Relaxed structures from a DFT study of an adatom of Sb on free-standing monolayer 1T-HfS2

They can include metastable forms and reference structures, such as a clean host or a free molecule. Learned potentials proposed many of the starting structures, and made any amorphous part.

A slab (Hf36S72Sb, charge -1), relaxed in rev-vdW-DF2:
109
Lattice="21.7761 0 0 -10.888 18.8586 0 0 0 19" pbc="T T F"
S 12.684 1.036 7.203
S 16.322 1.054 7.246
S 10.841 4.208 7.218
S 14.516 4.202 7.2
S 16.359 7.336 7.241
S 12.679 7.353 7.235
S 9.031 1.048 7.251
S 7.187 4.201 7.332
S 18.21 4.172 7.322
S -1.77 7.314 7.34
S 9.021 7.371 7.318
S -3.602 10.468 7.277
S 0.035 10.462 7.342
S 14.513 10.499 7.277
S -5.457 13.63 7.32
S -1.79 13.604 7.285
S 0.013 16.732 7.255
S 3.689 16.709 7.337
S -3.659 16.754 7.296
S 5.376 1.047 7.394
S 1.813 7.321 7.414
S 5.406 7.355 7.401
S 3.643 10.495 7.42
S 10.856 10.504 7.353
S 1.862 13.594 7.355
S 12.683 13.688 7.435
S 0.018 4.152 7.476
S 3.56 4.163 7.463
S 7.243 10.557 7.455
S 5.494 13.634 7.5
S -7.339 16.758 7.464
S 20.086 0.996 7.569
S 7.392 16.678 7.601
S 1.676 0.98 7.665
S 9.057 13.803 7.669
S 10.811 16.808 7.842
Hf 12.69 3.146 8.624
Hf 10.87 0.003 8.66
Hf 14.495 0.004 8.696
Hf 18.091 0.039 8.723
Hf 9.061 3.138 8.697
Hf 16.314 3.162 8.698
Hf 10.882 6.29 8.688
Hf 14.502 6.296 8.651
Hf 18.142 6.281 8.74
Hf 12.695 9.443 8.731
Hf 16.332 9.418 8.701
Hf -3.625 12.57 8.72
Hf -1.809 15.72 8.717
Hf 7.25 6.287 8.793
Hf -1.811 9.426 8.764
Hf 1.818 9.431 8.846
Hf 9.069 9.432 8.823
Hf 14.523 12.545 8.795
Hf 0.008 12.574 8.772
Hf 10.864 12.585 8.844
Hf -5.43 15.715 8.805
Hf 1.822 15.723 8.757
Hf -3.655 18.851 8.753
Hf 3.596 0.002 8.913
Hf 5.43 3.137 8.851
Hf 19.931 3.12 8.903
Hf -0.011 6.27 8.87
Hf 3.616 6.282 8.871
Hf 5.445 9.445 8.87
Hf 3.645 12.595 8.889
Hf 5.469 15.761 8.926
Hf 1.79 3.121 8.992
Hf 7.282 12.609 8.999
Hf -9.035 15.669 9.017
Hf 10.853 18.829 9.372
Hf 9.157 15.795 9.456
S 10.896 2.101 10.111
S 14.466 2.125 10.115
S 12.7 5.227 10.105
S 16.287 5.258 10.141
S 14.531 8.352 10.141
S 1.774 17.843 10.149
S 7.303 2.087 10.214
S 18.014 2.171 10.247
S 9.101 5.222 10.172
S 10.916 8.344 10.193
S -3.651 8.386 10.182
S 12.767 11.445 10.238
S -5.406 11.489 10.186
S -1.823 11.528 10.2
S -3.586 14.644 10.195
S -0.013 14.682 10.195
S -1.783 17.81 10.156
S 5.466 5.243 10.287
S -1.875 5.288 10.285
S -0.028 8.407 10.272
S 3.62 8.389 10.312
S 7.273 8.359 10.278
S 1.78 11.535 10.281
S 9.109 11.468 10.346
S -7.14 14.583 10.32
S 3.567 14.699 10.303
S -5.337 17.778 10.269
S 5.3 17.895 10.252
S 3.677 2.103 10.378
S 1.806 5.284 10.362
S 5.413 11.506 10.368
S -0.058 2.229 10.525
S 11.103 14.393 10.539
S 7.159 14.653 10.543
S -8.723 17.702 10.579
S 8.52 18.037 10.587
Sb 10.552 17.327 11.8
